Relaxed structures from a DFT study of a free-standing 3.08 nm thick (10-10) film of MoP (P-6m2); 22 atomic layers, unlike faces with the top one P-terminated

They can include metastable forms, forms that only their symmetry keeps from distorting, and reference structures, such as a clean host or a free molecule. Many lattices were held, and may come from another functional.

A film (11 Mo and 11 P atoms), relaxed in PBEsol:
22
Lattice="3.1801 0 0 0 3.2359 0 0 0 44" pbc="T T F"
Mo 0 0 7.919
P 1.59 1.618 8.55
Mo 0 1.618 10.432
P 1.59 0 11.376
Mo 0 0 13.242
P 1.59 1.618 14.141
Mo 0 1.618 15.991
P 1.59 0 16.908
Mo 0 0 18.762
P 1.59 1.618 19.681
Mo 0 1.618 21.535
P 1.59 0 22.453
Mo 0 0 24.305
P 1.59 1.618 25.224
Mo 0 1.618 27.076
P 1.59 0 27.994
Mo 0 0 29.845
P 1.59 1.618 30.762
Mo 0 1.618 32.611
P 1.59 0 33.523
Mo 0 0 35.327
P 1.59 1.618 36.343

A film (11 Mo and 11 P atoms), relaxed in r2SCAN:
22
Lattice="3.1801 0 0 0 3.2359 0 0 0 44" pbc="T T F"
Mo 0 0 7.742
P 1.59 1.618 8.382
Mo 0 1.618 10.282
P 1.59 0 11.25
Mo 0 0 13.138
P 1.59 1.618 14.054
Mo 0 1.618 15.92
P 1.59 0 16.856
Mo 0 0 18.725
P 1.59 1.618 19.659
Mo 0 1.618 21.527
P 1.59 0 22.46
Mo 0 0 24.328
P 1.59 1.618 25.261
Mo 0 1.618 27.129
P 1.59 0 28.065
Mo 0 0 29.933
P 1.59 1.618 30.87
Mo 0 1.618 32.739
P 1.59 0 33.669
Mo 0 0 35.488
P 1.59 1.618 36.522
